Relaxed point defects in CuAsSe (Pbcn)

Each is one defect in a periodic cell, named by the atoms that it adds and removes. Nearby atoms may have rearranged, and its site needn't be the most stable one. Unless it was free, the lattice is the bulk crystal's, which may come from another functional.

One interstitial As atom (As49Cu48Se48, atomic moments summing to 0.6 μB), relaxed in HSE06:
145
Lattice="0 -13.5713 0 11.7849 -6.7857 0 0 0 19.2654" pbc="T T T"
Se 1.941 -5.473 0.242
Se 3.945 -15.657 0.261
As 5.705 -12.374 0.331
Se 1.946 -12.265 0.257
Se 3.914 -8.875 0.27
As 5.703 -5.592 0.335
As 0.173 -2.197 0.346
As 0.181 -8.973 0.354
Cu 7.874 -16.002 0.616
Cu 9.797 -12.626 0.619
Cu 7.875 -9.23 0.607
Cu 9.797 -5.83 0.616
Cu 1.95 -12.335 2.647
Cu 1.946 -5.554 2.635
Cu 3.946 -15.72 2.655
Cu 3.93 -8.934 2.664
As 11.603 -15.992 2.82
As 6.074 -12.598 2.797
As 11.604 -9.21 2.815
As 6.076 -5.814 2.797
Se 7.839 -16.068 3.01
Se 9.854 -12.683 3.012
Se 7.834 -9.293 3.002
Se 9.858 -5.893 3.01
Se 3.944 -13.439 3.449
Se 3.943 -6.649 3.447
Se 1.946 -3.27 3.438
As 5.721 -10.266 3.534
Se 1.938 -10.056 3.46
As 5.736 -3.48 3.549
As 0.169 -13.655 3.564
As 0.167 -6.868 3.569
Cu 9.821 -17.202 3.818
Cu 7.856 -13.806 3.806
Cu 9.822 -10.419 3.81
Cu 7.861 -7.027 3.791
Cu 3.939 -13.801 5.824
Cu 1.97 -10.415 5.836
Cu 3.941 -7.018 5.822
Cu 1.985 -3.63 5.813
As 6.057 -10.265 6.045
As 6.075 -17.049 6.064
As 11.63 -13.652 6.089
As 11.637 -6.867 6.086
Se 9.848 -16.836 6.193
Se 7.844 -13.437 6.183
Se 9.858 -10.05 6.179
Se 7.861 -6.624 6.162
Se 1.956 -12.675 6.638
Se 3.97 -9.285 6.62
Se 1.954 -5.884 6.62
Se 3.981 -2.502 6.608
As 5.722 -12.595 6.824
As 0.192 -9.202 6.839
As 5.731 -5.817 6.819
As 0.211 -2.417 6.806
Cu 7.839 -8.924 6.878
Cu 9.858 -19.11 7.015
Cu 7.853 -15.722 6.985
Cu 9.841 -12.323 6.993
Cu 2.006 -12.597 9.034
Cu 3.927 -9.22 9.015
Cu 1.999 -5.806 9.014
Cu 3.961 -2.444 8.999
As 11.618 -15.764 9.307
As 6.095 -12.354 9.295
As 11.625 -8.969 9.279
Se 7.816 -8.882 9.282
As 6.101 -5.593 9.289
Se 9.851 -19.027 9.416
Se 7.865 -15.646 9.377
Se 9.84 -12.244 9.389
Se 1.97 -8.061 9.839
Se 2.012 -1.304 9.817
Se 3.968 -11.461 9.885
Se 3.977 -4.688 9.861
As 5.745 -14.745 9.959
As 0.208 -11.352 9.993
As 5.73 -7.97 9.969
As 0.192 -4.564 9.959
Cu 7.884 -17.893 10.245
Cu 9.819 -14.494 10.231
Cu 7.894 -11.074 10.246
Cu 9.768 -7.719 10.211
Cu 1.947 -7.903 12.221
Cu 4.013 -4.632 12.245
Cu 2.425 -1.621 12.154
Cu 3.908 -11.359 12.285
As 11.398 -8.14 12.286
As 6.128 -14.516 12.429
As 11.584 -11.163 12.44
As 11.656 -17.872 12.464
As 6.063 -7.716 12.474
Se 7.814 -17.762 12.639
Se 9.852 -14.454 12.627
Se 7.77 -11.148 12.63
Se 9.105 -7.76 12.567
Se 4.008 -13.668 13.067
Se 1.978 -10.13 13.053
Se 3.932 -6.892 13.084
As 5.714 -16.815 13.198
As 5.725 -10.079 13.206
As 0.161 -6.697 13.193
Se 1.98 -3.701 13.172
As 0.788 -13.16 13.436
Cu 9.757 -9.957 13.436
Cu 9.838 -16.697 13.451
Cu 7.891 -13.372 13.481
Cu 7.596 -6.249 13.736
Cu 1.958 -9.942 15.449
Cu 3.898 -13.346 15.464
Cu 3.924 -6.544 15.464
Cu 1.962 -3.139 15.499
As 11.619 -20.243 15.72
As 6.049 -16.854 15.721
As 11.617 -13.49 15.707
As 6.047 -10.099 15.728
Se 9.847 -17.094 15.822
Se 7.844 -13.698 15.846
Se 9.827 -10.3 15.812
Se 7.813 -6.91 15.966
Se 1.92 -14.468 16.314
Se 3.939 -11.076 16.266
Se 1.93 -7.669 16.269
Se 3.957 -4.28 16.272
As 5.7 -14.528 16.475
As 0.184 -11.133 16.497
As 5.671 -7.776 16.509
As 0.165 -4.359 16.467
Cu 9.839 -14.818 16.635
Cu 7.836 -11.414 16.635
Cu 9.856 -8.038 16.63
Cu 7.836 -4.586 16.644
Cu 1.985 -14.526 18.692
Cu 3.901 -11.115 18.661
Cu 1.977 -7.725 18.657
Cu 3.907 -4.327 18.663
As 6.074 -14.752 18.941
As 11.594 -11.368 18.942
As 11.606 -18.143 18.957
Se 9.84 -14.873 19.029
Se 7.846 -11.483 19.03
Se 9.837 -8.081 19.026
As 6.05 -7.988 18.963
Se 7.839 -4.682 19.045

One interstitial As atom (As49Cu48Se48, charge -1), relaxed in HSE06:
145
Lattice="0 -13.5713 0 11.7849 -6.7857 0 0 0 19.2654" pbc="T T T"
Se 3.944 -15.598 0.218
Se 1.972 -12.21 0.185
Se 3.954 -8.847 0.201
Se 1.948 -5.441 0.219
As 5.729 -12.332 0.324
As 0.188 -8.943 0.341
As 5.692 -5.555 0.34
As 0.208 -2.135 0.367
Cu 7.887 -15.973 0.607
Cu 9.807 -12.576 0.625
Cu 7.906 -9.186 0.601
Cu 9.752 -5.749 0.572
Cu 3.951 -15.566 2.595
Cu 1.971 -12.153 2.576
Cu 3.988 -9.029 2.572
Cu 1.975 -5.842 2.559
As 11.61 -15.943 2.814
As 6.111 -12.541 2.786
As 11.507 -8.915 2.843
As 6.067 -5.715 2.815
Se 7.923 -15.935 2.986
Se 9.877 -12.539 3.017
Se 7.839 -9.215 2.993
Se 9.614 -5.644 2.951
As 11.765 -20.074 3.311
Se 3.939 -13.312 3.432
Se 4.043 -6.811 3.424
As 5.787 -16.882 3.545
Se 1.96 -9.938 3.477
As 5.762 -10.237 3.552
As 0.135 -6.831 3.574
Se 2.836 -3.928 3.641
Cu 7.904 -13.688 3.805
Cu 9.831 -10.268 3.839
Cu 7.806 -6.968 3.818
Cu 9.83 -17.033 3.853
As 1.678 -1.926 4.22
Cu 3.873 -13.766 5.813
Cu 1.988 -10.361 5.847
Cu 3.924 -6.959 5.819
As 11.587 -6.775 5.839
Cu 1.943 -3.664 5.937
As 6.079 -16.975 6.089
As 11.596 -13.625 6.11
As 6.08 -10.227 6.08
Se 9.838 -16.792 6.222
Se 7.836 -13.398 6.192
Se 9.912 -10.012 6.215
Se 7.81 -6.65 6.194
Se 1.881 -12.626 6.587
Se 3.987 -9.237 6.631
Se 1.926 -5.901 6.714
Se 4.01 -2.425 6.725
As 5.698 -12.574 6.812
As 0.19 -9.173 6.849
As 5.702 -5.753 6.82
Cu 9.84 -19.103 6.93
As 0.225 -2.264 6.879
Cu 7.856 -15.662 7.02
Cu 9.833 -12.274 7.022
Cu 7.892 -8.933 7.003
Cu 1.937 -12.726 8.991
Cu 3.902 -9.287 9.022
Cu 1.966 -5.903 9.111
Cu 3.869 -2.451 9.109
As 11.591 -15.803 9.32
As 6.054 -12.395 9.291
As 6.059 -5.605 9.294
Se 9.831 -19.111 9.353
Se 7.832 -15.693 9.41
Se 9.821 -12.3 9.422
As 11.542 -9.131 9.413
Se 7.828 -8.895 9.402
Se 3.907 -11.545 9.851
As 0.171 -11.414 9.943
Se 1.954 -8.162 9.916
Se 3.933 -4.722 9.891
Se 1.887 -1.36 9.926
As 5.71 -14.782 9.979
As 5.697 -8 9.953
As 0.172 -4.646 10.062
Cu 7.89 -17.966 10.234
Cu 7.861 -11.153 10.245
Cu 9.792 -14.548 10.255
Cu 9.798 -7.775 10.27
Cu 3.944 -11.444 12.248
Cu 1.942 -8.076 12.317
Cu 3.935 -4.662 12.283
Cu 1.943 -1.281 12.309
As 11.587 -17.986 12.42
As 6.072 -14.557 12.443
As 6.063 -7.778 12.424
As 11.582 -11.235 12.497
Se 7.815 -17.881 12.632
Se 7.826 -11.096 12.641
Se 9.842 -14.497 12.658
Se 9.812 -7.693 12.671
Se 3.949 -13.718 13.086
Se 1.938 -10.369 13.079
Se 3.946 -6.943 13.091
Se 1.934 -3.571 13.097
As 0.146 -13.525 13.186
As 5.73 -10.116 13.175
As 5.72 -3.323 13.177
As 0.162 -6.752 13.251
Cu 9.815 -16.771 13.428
Cu 7.859 -13.366 13.447
Cu 9.819 -9.968 13.442
Cu 7.832 -6.566 13.448
Cu 1.963 -9.956 15.447
Cu 3.931 -13.342 15.457
Cu 3.93 -6.543 15.463
Cu 1.96 -3.168 15.459
As 6.061 -16.875 15.696
As 6.06 -10.09 15.698
As 11.62 -6.696 15.708
Se 9.842 -17.08 15.813
Se 7.848 -13.693 15.827
As 11.628 -13.503 15.759
Se 9.858 -10.294 15.834
Se 7.842 -6.928 15.82
Se 1.931 -14.462 16.249
Se 3.959 -11.072 16.241
Se 1.95 -7.693 16.268
Se 3.957 -4.278 16.264
As 5.714 -14.54 16.459
As 0.175 -11.141 16.461
As 5.708 -7.756 16.467
As 0.186 -4.361 16.491
Cu 9.832 -14.811 16.643
Cu 7.852 -11.409 16.612
Cu 9.846 -8.014 16.642
Cu 7.84 -4.641 16.58
Cu 1.98 -14.474 18.638
Cu 3.941 -11.088 18.631
Cu 1.986 -7.7 18.653
Cu 3.912 -4.28 18.658
As 11.611 -18.115 18.928
As 6.095 -14.715 18.93
As 6.093 -7.938 18.934
Se 9.851 -14.825 19.032
Se 7.863 -11.439 19.008
As 11.602 -11.307 18.965
Se 9.865 -8.023 19.032
Se 7.798 -4.628 18.967

One interstitial As atom (As49Cu48Se48, charge -3), relaxed in HSE06:
145
Lattice="0 -13.5713 0 11.7849 -6.7857 0 0 0 19.2654" pbc="T T T"
Se 1.829 -5.609 0.108
Se 4.021 -15.84 0.267
As 5.687 -12.334 0.29
As 0.07 -9.114 0.281
Se 3.928 -8.788 0.254
As 5.559 -5.618 0.302
Se 2.576 -12.48 0.437
Cu 9.973 -12.508 0.543
Cu 7.894 -15.95 0.609
Cu 7.867 -9.323 0.61
As 0.194 -1.28 0.621
Cu 9.066 -6.004 0.812
As 0.253 -12.488 1.421
Cu 1.929 -5.699 2.486
Cu 3.99 -8.896 2.644
Cu 3.885 -15.745 2.662
As 11.572 -16.081 2.777
As 6.181 -12.573 2.764
As 6.051 -5.806 2.769
Cu 2.213 -12.279 2.926
As 11.718 -8.942 2.945
Se 7.831 -16.001 2.993
Se 9.928 -12.598 2.967
Se 7.851 -9.295 3.002
Se 9.789 -5.963 3.041
Se 1.932 -3.468 3.274
Se 3.919 -6.626 3.447
As 5.751 -10.263 3.535
Se 1.98 -9.955 3.486
As 0.174 -6.927 3.492
As 5.731 -3.453 3.518
Se 4.185 -13.524 3.605
Cu 9.755 -17.285 3.718
Cu 7.972 -13.74 3.784
Cu 9.932 -10.311 3.783
Cu 7.806 -7.037 3.766
As 1.186 -14.091 4.215
Cu 1.915 -3.507 5.713
Cu 3.894 -6.918 5.822
Cu 1.995 -10.354 5.85
As 6.064 -17.015 6.046
Cu 3.841 -13.785 6.002
As 11.609 -13.631 6.018
As 11.653 -20.273 6.122
Se 9.82 -16.763 6.116
As 6.065 -10.218 6.054
Se 7.826 -6.629 6.147
Se 7.826 -13.385 6.168
Se 9.89 -9.958 6.176
Se 3.987 -9.204 6.619
Se 1.894 -5.799 6.596
Se 3.943 -2.529 6.631
As 5.697 -12.555 6.836
As 0.17 -9.168 6.802
As 5.719 -5.777 6.808
Se 1.954 -12.531 6.865
Cu 9.846 -12.252 6.903
As 0.213 -2.266 6.875
Cu 9.779 -19.011 6.973
Cu 7.837 -15.674 6.956
Cu 7.868 -8.909 6.961
Cu 3.913 -9.222 9.003
Cu 1.98 -5.86 8.993
Cu 3.912 -2.466 9.014
As 11.589 -15.782 9.282
Cu 2.016 -12.622 9.256
As 6.108 -12.372 9.307
Se 9.848 -12.261 9.328
As 11.608 -9.023 9.337
As 6.082 -5.589 9.277
Se 9.815 -19.057 9.379
Se 7.827 -15.656 9.358
Se 7.845 -8.88 9.366
As 5.704 -14.756 9.943
Se 4.003 -11.443 9.924
Se 1.946 -8.104 9.862
As 5.721 -7.977 9.943
Se 3.947 -4.724 9.866
Se 1.97 -1.346 9.918
As 0.158 -11.369 9.993
As 0.193 -4.605 9.968
Cu 7.873 -17.904 10.234
Cu 9.792 -14.506 10.2
Cu 7.914 -11.13 10.239
Cu 9.81 -7.744 10.237
Cu 3.942 -11.419 12.308
Cu 1.934 -8.057 12.262
Cu 3.93 -4.664 12.255
Cu 1.941 -1.269 12.307
As 6.062 -14.559 12.418
As 11.593 -11.202 12.427
As 6.076 -7.769 12.416
As 11.563 -17.969 12.452
Se 7.798 -17.863 12.622
Se 9.817 -14.483 12.588
Se 7.826 -11.096 12.628
Se 9.823 -7.697 12.634
Se 3.946 -13.714 13.077
Se 1.915 -10.338 13.082
Se 3.945 -6.948 13.063
Se 1.938 -3.564 13.069
As 0.149 -13.519 13.197
As 5.738 -10.106 13.189
As 0.144 -6.747 13.185
As 5.695 -3.318 13.167
Cu 9.796 -16.732 13.421
Cu 7.842 -13.371 13.444
Cu 9.828 -9.971 13.426
Cu 7.844 -6.558 13.441
Cu 3.915 -13.386 15.468
Cu 1.909 -10.05 15.466
Cu 3.9 -6.626 15.457
Cu 1.906 -3.283 15.456
As 6.037 -16.915 15.688
As 11.585 -13.549 15.692
As 6.074 -10.13 15.705
As 11.619 -6.787 15.721
Se 9.865 -17.132 15.77
Se 7.826 -13.752 15.81
Se 9.849 -10.36 15.788
Se 7.841 -6.968 15.804
Se 1.941 -14.56 16.232
Se 3.957 -11.102 16.218
Se 1.898 -7.764 16.202
Se 3.934 -4.349 16.223
As 5.692 -14.591 16.469
As 0.155 -11.268 16.55
As 5.704 -7.802 16.459
Cu 7.847 -4.668 16.535
As 0.155 -4.446 16.524
Cu 7.861 -11.455 16.625
Cu 9.844 -8.097 16.627
Cu 9.815 -14.874 16.654
Cu 2.226 -14.561 18.589
Cu 3.934 -10.922 18.579
Cu 1.87 -7.87 18.611
Cu 3.749 -4.446 18.609
As 10.894 -18.086 18.83
As 6.06 -14.756 18.947
As 11.637 -11.119 18.919
As 6.093 -7.978 18.93
Se 7.589 -4.575 18.925
Se 9.813 -14.778 19.045
Se 7.896 -11.554 19.009
Se 9.734 -8.033 19.008

One interstitial As atom (As49Cu48Se48, charge +1), loosely relaxed in HSE06:
145
Lattice="0 -13.5713 0 11.7849 -6.7857 0 0 0 19.2654" pbc="T T T"
Se 1.925 -12.321 0.246
Se 3.925 -15.65 0.338
As 5.672 -12.397 0.304
Se 3.875 -8.897 0.252
As 5.661 -5.566 0.323
Se 1.931 -5.485 0.253
As 0.133 -2.232 0.344
As 0.194 -9.012 0.351
Cu 7.807 -9.092 0.507
Cu 7.822 -16.057 0.604
Cu 9.847 -12.824 0.62
Cu 9.784 -5.811 0.606
As 8.751 -10.935 1.771
Cu 2.013 -12.418 2.637
Cu 3.884 -8.959 2.648
Cu 2 -5.495 2.648
As 6.463 -12.408 2.689
As 11.639 -16.008 2.835
Cu 3.943 -15.514 2.778
As 11.605 -9.218 2.831
As 6.025 -5.753 2.802
Se 7.805 -16.153 2.991
Se 9.931 -5.824 2.983
Se 7.687 -9.016 3.099
Se 9.901 -12.905 3.157
Se 4.116 -13.228 3.439
Se 1.94 -10.131 3.46
Se 3.939 -6.681 3.454
Se 1.972 -3.221 3.454
As 0.202 -13.665 3.569
As 5.67 -10.27 3.605
As 0.318 -6.924 3.613
As 5.663 -3.438 3.583
Cu 9.833 -17.16 3.846
Cu 7.789 -13.984 3.899
Cu 9.837 -10.432 3.924
Cu 7.898 -6.698 3.85
Cu 3.932 -13.823 5.756
Cu 1.969 -10.441 5.846
Cu 3.939 -7.001 5.835
Cu 1.97 -3.614 5.83
As 6.056 -17.039 6.094
As 11.673 -13.672 6.111
As 6.035 -10.258 6.113
As 11.617 -6.857 6.085
Se 9.836 -16.803 6.207
Se 7.816 -13.423 6.211
Se 7.854 -6.651 6.225
Se 9.822 -10.069 6.255
Se 1.953 -12.706 6.631
Se 3.942 -9.271 6.634
Se 3.964 -2.486 6.636
Se 1.97 -5.869 6.658
As 5.679 -12.607 6.848
As 5.721 -5.808 6.841
As 0.184 -2.407 6.835
As 0.201 -9.224 6.863
Cu 9.846 -19.081 7.002
Cu 7.833 -15.706 7.012
Cu 9.856 -12.372 7.004
Cu 7.819 -8.936 7.014
Cu 1.983 -12.643 9.024
Cu 3.899 -9.236 9.024
Cu 1.992 -5.845 9.046
Cu 3.902 -2.442 9.024
As 11.605 -15.782 9.324
As 6.069 -12.38 9.317
As 11.597 -8.991 9.307
As 6.072 -5.589 9.309
Se 9.834 -19.047 9.393
Se 7.825 -15.662 9.402
Se 9.828 -12.28 9.396
Se 7.832 -8.874 9.403
Se 3.937 -11.487 9.87
Se 1.954 -8.092 9.884
Se 3.948 -4.69 9.879
Se 1.947 -1.315 9.882
As 5.701 -14.766 9.979
As 0.189 -11.379 9.969
As 5.701 -7.98 9.961
As 0.18 -4.591 9.958
Cu 9.793 -14.528 10.244
Cu 7.876 -11.129 10.248
Cu 9.797 -7.723 10.237
Cu 7.878 -17.912 10.25
Cu 3.921 -11.438 12.257
Cu 1.944 -8.045 12.277
Cu 3.935 -4.641 12.267
Cu 1.947 -1.265 12.276
As 11.601 -17.949 12.436
As 6.06 -14.551 12.449
As 11.593 -11.169 12.423
As 6.058 -7.756 12.431
Se 7.812 -17.864 12.643
Se 9.825 -14.476 12.64
Se 7.809 -11.071 12.642
Se 9.835 -7.67 12.63
Se 3.935 -13.709 13.079
Se 1.946 -10.318 13.08
As 5.698 -10.101 13.148
Se 3.935 -6.918 13.073
Se 1.939 -3.543 13.071
As 0.167 -13.499 13.178
As 0.152 -6.722 13.17
As 5.713 -3.323 13.188
Cu 9.812 -16.742 13.429
Cu 7.847 -13.336 13.444
Cu 9.819 -9.935 13.391
Cu 7.844 -6.56 13.439
Cu 3.894 -6.546 15.448
Cu 1.963 -3.184 15.441
Cu 3.903 -13.361 15.455
Cu 1.954 -9.964 15.452
As 6.049 -16.902 15.707
As 11.612 -13.513 15.689
As 6.011 -10.099 15.656
As 11.628 -6.718 15.698
Se 9.838 -17.139 15.802
Se 7.839 -13.784 15.815
Se 9.875 -10.289 15.77
Se 7.819 -6.942 15.811
Se 1.924 -14.502 16.267
Cu 7.853 -11.453 16.303
Se 3.931 -11.097 16.259
Se 1.92 -7.694 16.257
Se 3.943 -4.294 16.278
As 5.674 -7.766 16.424
As 0.184 -4.393 16.443
As 5.678 -14.577 16.455
As 0.179 -11.169 16.456
Cu 9.859 -14.864 16.604
Cu 9.833 -8.023 16.593
Cu 7.832 -4.664 16.608
Cu 1.952 -7.727 18.647
Cu 1.966 -14.583 18.661
Se 7.75 -11.515 18.739
Cu 3.852 -11.138 18.652
Cu 3.86 -4.285 18.667
As 11.609 -18.175 18.931
As 6.038 -14.781 18.932
As 11.583 -11.408 18.919
As 5.966 -7.944 18.902
Se 9.819 -14.993 18.997
Se 9.844 -8.035 18.976
Se 7.81 -4.722 19.003

One interstitial As atom (As49Cu48Se48, charge -2, atomic moments summing to 0.5 μB), loosely relaxed in HSE06:
145
Lattice="0 -13.5713 0 11.7849 -6.7857 0 0 0 19.2654" pbc="T T T"
Se 3.929 -15.713 0.24
Se 1.941 -12.316 0.235
Se 3.917 -8.902 0.225
Cu 7.968 -9.171 0.297
As 0.199 -9.035 0.34
Se 1.918 -5.526 0.258
As 5.696 -12.411 0.38
As 5.714 -5.635 0.353
As 0.126 -2.229 0.411
Cu 7.867 -16.061 0.604
Cu 9.8 -12.663 0.608
Cu 9.825 -5.914 0.617
Se 8.578 -8.512 2.517
Cu 1.903 -12.487 2.622
Cu 3.908 -8.961 2.618
Cu 2.004 -5.487 2.644
Cu 3.847 -2.295 2.625
As 11.709 -16.052 2.838
As 6.06 -5.801 2.839
As 5.942 -12.651 2.874
As 11.244 -9.272 2.879
Se 10.005 -19.186 2.984
Se 7.792 -16.076 2.996
Se 9.995 -12.96 2.987
As 7.932 -10.664 3.248
Se 3.828 -13.625 3.423
Se 1.991 -10.221 3.449
Se 1.798 -3.255 3.441
Se 3.936 -6.692 3.451
As 5.625 -10.316 3.582
As 0.357 -6.973 3.567
As 5.676 -3.466 3.567
As 0.086 -0.166 3.6
Cu 7.779 -13.84 3.836
Cu 9.823 -16.978 3.892
Cu 7.993 -6.632 3.86
Cu 10.174 -11.033 4.297
Cu 3.914 -13.744 5.812
Cu 3.901 -6.942 5.834
Cu 1.942 -3.564 5.799
Cu 1.949 -10.354 5.853
As 5.91 -10.129 6.013
As 6.028 -16.978 6.085
As 11.658 -13.633 6.064
As 11.605 -6.809 6.129
Se 7.803 -13.354 6.185
Se 7.835 -6.593 6.215
Se 9.79 -16.744 6.255
Se 9.837 -9.865 6.261
Se 3.931 -2.452 6.639
Se 1.934 -12.624 6.654
Se 3.843 -9.168 6.741
Se 1.932 -5.81 6.673
As 5.665 -12.466 6.777
Cu 9.858 -12.228 6.846
As 5.698 -5.75 6.839
As 0.169 -9.17 6.877
As 0.217 -2.333 6.907
Cu 9.822 -19.037 7.026
Cu 7.787 -15.612 7.025
Cu 7.704 -8.886 6.962
Cu 1.986 -12.611 9.046
Cu 3.937 -2.414 9.026
Cu 3.866 -9.186 9.129
Cu 1.994 -5.828 9.058
As 6.075 -12.359 9.21
As 11.577 -15.746 9.343
Se 9.844 -12.24 9.303
As 6.067 -5.562 9.319
Se 9.803 -19.009 9.425
Se 7.78 -15.601 9.416
Se 7.83 -8.855 9.371
As 11.621 -8.944 9.363
Se 3.959 -11.469 9.876
Se 3.946 -4.666 9.901
Se 1.983 -1.284 9.917
As 5.662 -14.664 9.994
As 0.174 -11.35 9.976
Se 1.909 -8.048 9.967
As 5.713 -7.964 9.984
As 0.181 -4.565 9.966
Cu 9.756 -14.459 10.24
Cu 7.871 -11.137 10.2
Cu 9.782 -7.701 10.242
Cu 7.846 -17.845 10.271
Cu 3.97 -11.489 12.263
Cu 3.976 -4.625 12.302
Cu 1.993 -1.262 12.307
As 11.608 -17.944 12.444
As 6.088 -14.649 12.448
As 11.597 -11.179 12.442
Cu 1.937 -8.062 12.376
As 6.079 -7.782 12.455
Se 9.827 -14.477 12.641
Se 7.826 -11.108 12.613
Se 9.85 -7.691 12.643
Se 7.796 -17.867 12.673
Se 3.988 -13.745 13.118
As 0.191 -13.499 13.14
Se 1.975 -10.36 13.086
Se 3.955 -6.923 13.075
Se 1.948 -3.55 13.085
As 5.731 -10.137 13.178
As 0.146 -6.724 13.214
As 5.713 -3.331 13.333
Cu 9.803 -16.751 13.439
Cu 9.805 -9.965 13.415
Cu 7.858 -6.562 13.444
Cu 7.815 -13.378 13.45
Cu 3.942 -13.423 15.494
Cu 1.975 -10.007 15.461
Cu 3.911 -6.591 15.453
Cu 1.962 -3.21 15.462
As 11.641 -6.739 15.642
As 11.613 -13.528 15.736
As 6.055 -10.15 15.705
Se 9.842 -17.135 15.822
As 6.054 -16.997 15.844
Se 7.83 -13.791 15.83
Se 9.819 -10.451 15.774
Se 7.826 -6.955 15.811
Se 1.923 -14.516 16.283
Se 3.955 -11.136 16.265
Se 1.924 -7.732 16.256
Se 3.911 -4.362 16.323
As 0.181 -11.198 16.448
Cu 9.858 -8.134 16.363
As 5.686 -7.81 16.433
As 5.709 -14.641 16.505
As 0.175 -4.405 16.479
Cu 7.802 -11.512 16.642
Cu 9.837 -14.861 16.652
Cu 7.881 -4.705 16.682
Cu 1.973 -7.76 18.647
Cu 1.957 -14.584 18.683
Cu 3.916 -11.161 18.665
Se 9.975 -8.033 18.742
Cu 3.899 -4.401 18.706
As 11.608 -18.199 18.92
As 6.051 -8.006 18.897
Se 9.846 -14.933 19.046
As 6.068 -14.786 18.969
Se 7.844 -11.518 19.032
As 11.586 -11.385 18.952
Se 7.862 -4.755 19.072
